Relaxed surfaces of W2Si3O12 (C2/c)

Miller indices refer to the conventional cell with roughly a = 21.7 Å, b = 4.3 Å, c = 9.1 Å, beta = 91.0°. A slab's termination, or an adsorbate's site, needn't be the most stable one. Unless it was free, the lattice is the bulk crystal's, which may come from another functional.

A (110) slab (72 O, 18 Si and 12 W atoms), relaxed in r2SCAN with the first 44 atoms held:
102
Lattice="9.1837 0 0 -0.2983 11.0264 0 0 0 29.6158" pbc="T T F"
O 6.042 1.522 12.099
O 3.488 1.85 12.156
W 4.595 0.325 12.256
O 0.001 0.312 12.371
O 1.401 3.354 12.717
O 7.484 3.623 12.75
O 8.885 6.664 13.097
W 4.29 6.651 13.211
O 5.397 5.126 13.312
O 2.843 5.455 13.369
O 5.771 7.714 13.723
O 3.104 8.012 13.777
O 4.593 0.003 13.949
Si 1.982 4.225 13.958
Si 6.574 4.226 13.951
O 0.891 9.525 14.073
O 7.408 9.822 14.135
W -0.295 10.999 14.06
O 1.45 1.022 14.656
O 8.08 1.348 14.727
O 5.993 2.952 14.772
O 2.893 3.214 14.843
Si 1.998 8.597 14.806
Si 6.589 8.596 14.81
O 0.805 4.818 14.889
O 7.435 5.144 14.959
O 1.179 7.371 15.481
O 7.696 7.667 15.543
W 8.882 6.194 15.555
Si 2.312 1.94 15.665
Si 6.904 1.942 15.658
O 4.293 6.163 15.666
O 5.483 9.18 15.838
O 2.816 9.478 15.893
O 6.042 0.712 16.247
O 3.488 1.04 16.304
W 4.297 10.541 16.404
O 8.886 10.528 16.519
O 1.401 2.543 16.866
O 7.484 2.813 16.898
O 8.885 5.854 17.245
W 4.29 5.841 17.36
O 5.397 4.316 17.46
O 2.843 4.644 17.517
O 4.2 7.701 7.258
O -0.015 1.242 8.168
O 0.765 4.332 8.741
W 4.19 7.409 8.908
O 5.503 5.898 8.996
O 2.91 6.085 9.058
O 5.666 8.524 9.464
O 2.977 8.71 9.539
Si 1.828 4.965 9.643
O 0.897 10.336 9.697
W -0.002 0.795 9.78
O 7.387 10.613 9.837
Si 6.392 5.194 10.046
O 1.452 1.739 10.533
O 6.059 3.733 10.542
Si 6.547 9.401 10.496
Si 1.963 9.476 10.528
O 8.083 2.143 10.559
O 2.797 3.991 10.589
O 7.621 5.897 10.682
O 1.028 5.945 10.79
O 7.631 8.423 11.223
W 8.976 7.089 11.446
O 1.092 8.437 11.42
Si 2.273 2.743 11.472
Si 6.962 2.719 11.509
O 4.34 6.904 11.51
O 2.862 10.379 11.542
O 5.472 10.049 11.561
Si 1.924 3.448 18.107
Si 6.612 3.423 18.144
O 5.725 6.814 18.073
O 3.115 7.144 18.055
O 4.247 10.289 18.106
O 7.495 8.756 18.195
W 8.794 10.103 18.17
O 0.957 8.77 18.393
O 7.858 0.221 18.825
O 1.264 0.269 18.934
O 6.089 2.175 19.027
O 2.826 2.433 19.074
O 0.802 4.023 19.057
O 7.433 4.427 19.083
Si 6.624 7.716 19.088
Si 2.041 7.792 19.119
Si 2.493 0.972 19.569
W 8.887 5.371 19.836
O 1.2 6.58 19.779
O 7.69 6.857 19.919
Si 7.058 1.202 19.972
O 5.61 8.482 20.076
O 2.921 8.669 20.151
O 5.975 0.081 20.557
O 3.383 0.268 20.62
W 4.397 9.784 20.707
O 8.121 1.834 20.875
O 8.9 4.924 21.448
O 4.388 9.492 22.357
